Relaxed structures: Ca4La4Ag16Si15Ge

A second Ge atom was put on Si sites at different distances from the first, in Ge-doped CaLaAg4Si4. All runs used one cell of 40 atoms, in which the atoms and the lattice relaxed.

Ca4La4Ag16Si15Ge (I4mm), relaxed in r2SCAN:
{"group": "I4mm", "cell": {"a": 8.562, "c": 21.262}, "sites": [["Ag", "8d", 0, 0.2492, 0.6228], ["Ag", "8d", 0, 0.2498, 0.8775], ["Ag", "8d", 0, 0.2511, 0.3778], ["Ag", "8d", 0, 0.2555, 0.121], ["Ca", "2a", 0, 0, 0.0003], ["Ca", "2a", 0, 0, 0.4997], ["Ca", "4b", 0, 0.5, 0.4997], ["Ge", "2a", 0, 0, 0.1955], ["La", "8c", 0.2497, 0.2497, 0.7502], ["Si", "2a", 0, 0, 0.3073], ["Si", "2a", 0, 0, 0.6956], ["Si", "2a", 0, 0, 0.8049], ["Si", "4b", 0, 0.5, 0.1956], ["Si", "4b", 0, 0.5, 0.3048], ["Si", "8c", 0.2497, 0.2497, 0.5541], ["Si", "8c", 0.2499, 0.2499, 0.9458]]}

Ca4La4Ag16Si15Ge (I4mm), relaxed in PBEsol:
{"group": "I4mm", "cell": {"a": 8.473, "c": 21.03}, "sites": [["Ag", "8d", 0, 0.2493, 0.6231], ["Ag", "8d", 0, 0.2498, 0.8772], ["Ag", "8d", 0, 0.2511, 0.3775], ["Ag", "8d", 0, 0.2549, 0.1214], ["Ca", "2a", 0, 0, 0.0002], ["Ca", "2a", 0, 0, 0.4997], ["Ca", "4b", 0, 0.5, 0.4997], ["Ge", "2a", 0, 0, 0.1949], ["La", "8c", 0.2496, 0.2496, 0.7502], ["Si", "2a", 0, 0, 0.3079], ["Si", "2a", 0, 0, 0.6949], ["Si", "2a", 0, 0, 0.8055], ["Si", "4b", 0, 0.5, 0.1949], ["Si", "4b", 0, 0.5, 0.3054], ["Si", "8c", 0.2496, 0.2496, 0.5548], ["Si", "8c", 0.2499, 0.2499, 0.9451]]}

Ca2La2Ag8Si7Ge (I4/mmm), close pair, relaxed in r2SCAN:
{"group": "I4/mmm", "cell": {"a": 8.571, "c": 21.301}, "sites": [["Ag", "16n", 0, 0.2489, 0.3727], ["Ag", "16n", 0, 0.2568, 0.1293], ["Ca", "4d", 0, 0.5, 0.25], ["Ca", "4e", 0, 0, 0.2494], ["Ge", "4e", 0, 0, 0.0571], ["La", "8h", 0.2495, 0.2495, 0.5], ["Si", "4e", 0, 0, 0.4455], ["Si", "8g", 0, 0.5, 0.0545], ["Si", "16m", 0.2496, 0.2496, 0.3041]]}

Ca2La2Ag8Si7Ge (I4/mmm), close pair, relaxed in PBEsol:
{"group": "I4/mmm", "cell": {"a": 8.484, "c": 21.061}, "sites": [["Ag", "16n", 0, 0.249, 0.373], ["Ag", "16n", 0, 0.2563, 0.129], ["Ca", "4d", 0, 0.5, 0.25], ["Ca", "4e", 0, 0, 0.2494], ["Ge", "4e", 0, 0, 0.0578], ["La", "8h", 0.2494, 0.2494, 0.5], ["Si", "4e", 0, 0, 0.4448], ["Si", "8g", 0, 0.5, 0.0552], ["Si", "16m", 0.2495, 0.2495, 0.3048]]}

Ca2La2Ag8Si7Ge (Cm), middle pair, relaxed in r2SCAN:
{"group": "Cm", "cell": {"a": 12.118, "b": 12.124, "c": 12.254, "beta": 119.62}, "sites": [["Ag", "4b", 0.007, 0.1274, 0.7584], ["Ag", "4b", 0.2475, 0.1248, 0.245], ["Ag", "4b", 0.2476, 0.3738, 0.2455], ["Ag", "4b", 0.2519, 0.3696, 0.7548], ["Ag", "4b", 0.2525, 0.1241, 0.7548], ["Ag", "4b", 0.4966, 0.1254, 0.2445], ["Ag", "4b", 0.4981, 0.1268, 0.7512], ["Ag", "4b", 0.4987, 0.3745, 0.2459], ["Ca", "2a", 0.0001, 0, 0.9999], ["Ca", "2a", 0.0004, 0.5, 0.0011], ["Ca", "4b", 0.2506, 0.2498, 0.001], ["Ge", "2a", 0.1965, 0.5, 0.8932], ["Ge", "2a", 0.3045, 0.5, 0.6089], ["La", "2a", 0.4994, 0, 0.4994], ["La", "2a", 0.4997, 0.5, 0.4989], ["La", "4b", 0.2495, 0.2497, 0.499], ["Si", "2a", 0.1925, 0.5, 0.3855], ["Si", "2a", 0.1954, 0, 0.3904], ["Si", "2a", 0.1964, 0, 0.8923], ["Si", "2a", 0.3041, 0, 0.6086], ["Si", "2a", 0.3042, 0, 0.1086], ["Si", "2a", 0.3069, 0.5, 0.1136], ["Si", "4b", 0.0542, 0.2496, 0.6086], ["Si", "4b", 0.0543, 0.2499, 0.1085], ["Si", "4b", 0.4452, 0.2498, 0.3904], ["Si", "4b", 0.4463, 0.2495, 0.8923]]}

Ca2La2Ag8Si7Ge (Cm), middle pair, relaxed in PBEsol:
{"group": "Cm", "cell": {"a": 11.993, "b": 11.998, "c": 12.12, "beta": 119.64}, "sites": [["Ag", "4b", 0.0063, 0.1271, 0.7575], ["Ag", "4b", 0.2478, 0.1248, 0.2456], ["Ag", "4b", 0.2479, 0.3737, 0.2461], ["Ag", "4b", 0.2516, 0.3702, 0.7542], ["Ag", "4b", 0.2521, 0.1242, 0.7541], ["Ag", "4b", 0.4969, 0.1255, 0.245], ["Ag", "4b", 0.4982, 0.1266, 0.7507], ["Ag", "4b", 0.4991, 0.3744, 0.2466], ["Ca", "2a", 0.0002, 0.5, 0.001], ["Ca", "2a", 0.0003, 0, 0], ["Ca", "4b", 0.2505, 0.2497, 0.0009], ["Ge", "2a", 0.1959, 0.5, 0.8922], ["Ge", "2a", 0.3052, 0.5, 0.6101], ["La", "2a", 0.4993, 0, 0.4994], ["La", "2a", 0.4998, 0.5, 0.4989], ["La", "4b", 0.2495, 0.2496, 0.4991], ["Si", "2a", 0.1919, 0.5, 0.3843], ["Si", "2a", 0.1948, 0, 0.3891], ["Si", "2a", 0.1957, 0, 0.8909], ["Si", "2a", 0.3046, 0, 0.6098], ["Si", "2a", 0.3049, 0, 0.1099], ["Si", "2a", 0.3078, 0.5, 0.1153], ["Si", "4b", 0.0549, 0.2495, 0.6099], ["Si", "4b", 0.0549, 0.2499, 0.1097], ["Si", "4b", 0.4446, 0.2497, 0.3892], ["Si", "4b", 0.4455, 0.2495, 0.8908]]}

Ca2La2Ag8Si7Ge (Imma), far pair, relaxed in r2SCAN:
{"group": "Imma", "cell": {"a": 8.57, "b": 8.57, "c": 21.305}, "sites": [["Ag", "8h", 0, 0.0017, 0.3776], ["Ag", "8h", 0, 0.0057, 0.1209], ["Ag", "8i", 0.2457, 0.25, 0.6207], ["Ag", "8i", 0.2494, 0.25, 0.3773], ["Ca", "4e", 0, 0.25, 0.5], ["Ca", "4e", 0, 0.25, 0.9994], ["Ge", "4e", 0, 0.25, 0.8046], ["La", "8g", 0.25, 0.0006, 0.25], ["Si", "4e", 0, 0.25, 0.1955], ["Si", "4e", 0, 0.25, 0.3045], ["Si", "4e", 0, 0.25, 0.693], ["Si", "16j", 0.2498, 0.0004, 0.446]]}

Ca2La2Ag8Si7Ge (Imma), far pair, relaxed in PBEsol:
{"group": "Imma", "cell": {"a": 8.482, "b": 8.482, "c": 21.064}, "sites": [["Ag", "8h", 0, 0.0017, 0.1227], ["Ag", "8h", 0, 0.0051, 0.3787], ["Ag", "8i", 0.2463, 0.25, 0.879], ["Ag", "8i", 0.2495, 0.25, 0.123], ["Ca", "4e", 0, 0.25, 0], ["Ca", "4e", 0, 0.25, 0.5005], ["Ge", "4e", 0, 0.25, 0.6948], ["La", "8g", 0.25, 0.0008, 0.25], ["Si", "4e", 0, 0.25, 0.1948], ["Si", "4e", 0, 0.25, 0.3052], ["Si", "4e", 0, 0.25, 0.8076], ["Si", "16j", 0.2497, 0.0005, 0.0547]]}
